Relaxed surfaces of Ti2WO7 (P21/m)

Miller indices refer to the conventional cell with roughly a = 3.8 Å, b = 3.7 Å, c = 16.7 Å, beta = 96.0°. A slab's termination, or an adsorbate's site, needn't be the most stable one. Unless it was free, the lattice is the bulk crystal's, which may come from another functional.

A (001) slab (14 O, 4 Ti and 2 W atoms), relaxed in r2SCAN+rVV10:
20
Lattice="3.7263 0 0 0 3.827 0 0 0 30.5185" pbc="T T F"
O 0.932 1.815 7.362
W 0.932 1.689 9.045
O 0.932 3.728 9.258
O 2.795 1.874 9.583
O 0.932 1.891 11.302
Ti 2.795 1.936 11.734
O 2.795 3.825 12.093
O 2.795 1.915 13.664
Ti 2.795 0.004 14.039
O 0.932 0.002 14.468
O 2.795 3.825 16.05
Ti 0.932 3.823 16.48
O 0.932 1.912 16.855
O 0.932 0.002 18.425
Ti 0.932 1.891 18.784
O 2.795 1.936 19.216
O 0.932 1.953 20.936
O 2.795 0.099 21.26
W 2.795 2.138 21.473
O 2.795 2.012 23.156

A (001) slab (28 O, 8 Ti and 4 W atoms), relaxed in r2SCAN+rVV10 with the first 22 atoms held:
40
Lattice="3.7263 0 0 0 3.827 0 0 0 46.8819" pbc="T T F"
O 0.932 0.002 14.468
O 2.795 3.825 16.05
Ti 0.932 3.823 16.48
O 0.932 1.912 16.855
O 0.932 0.002 18.426
Ti 0.932 1.889 18.786
O 2.795 1.939 19.218
O 0.932 1.954 20.929
O 2.795 0.101 21.247
W 2.795 2.149 21.462
O 2.795 2.017 23.148
O 0.932 0.113 23.733
W 0.932 3.808 25.42
O 0.932 2.029 25.635
O 2.795 0.176 25.953
O 0.932 0.191 27.664
Ti 2.795 0.241 28.096
O 2.795 2.128 28.456
O 2.795 0.218 30.027
Ti 2.795 2.134 30.402
O 0.932 2.132 30.832
O 2.795 2.128 32.414
O 0.932 1.815 7.362
W 0.932 1.689 9.045
O 0.932 3.728 9.258
O 2.795 1.874 9.583
O 0.932 1.891 11.302
Ti 2.795 1.936 11.734
O 2.795 3.825 12.093
O 2.795 1.915 13.664
Ti 2.795 0.004 14.039
Ti 0.932 2.126 32.843
O 0.932 0.215 33.218
O 0.932 2.132 34.789
Ti 0.932 0.194 35.148
O 2.795 0.239 35.58
O 0.932 0.256 37.299
O 2.795 2.229 37.624
W 2.795 0.441 37.837
O 2.795 0.315 39.519
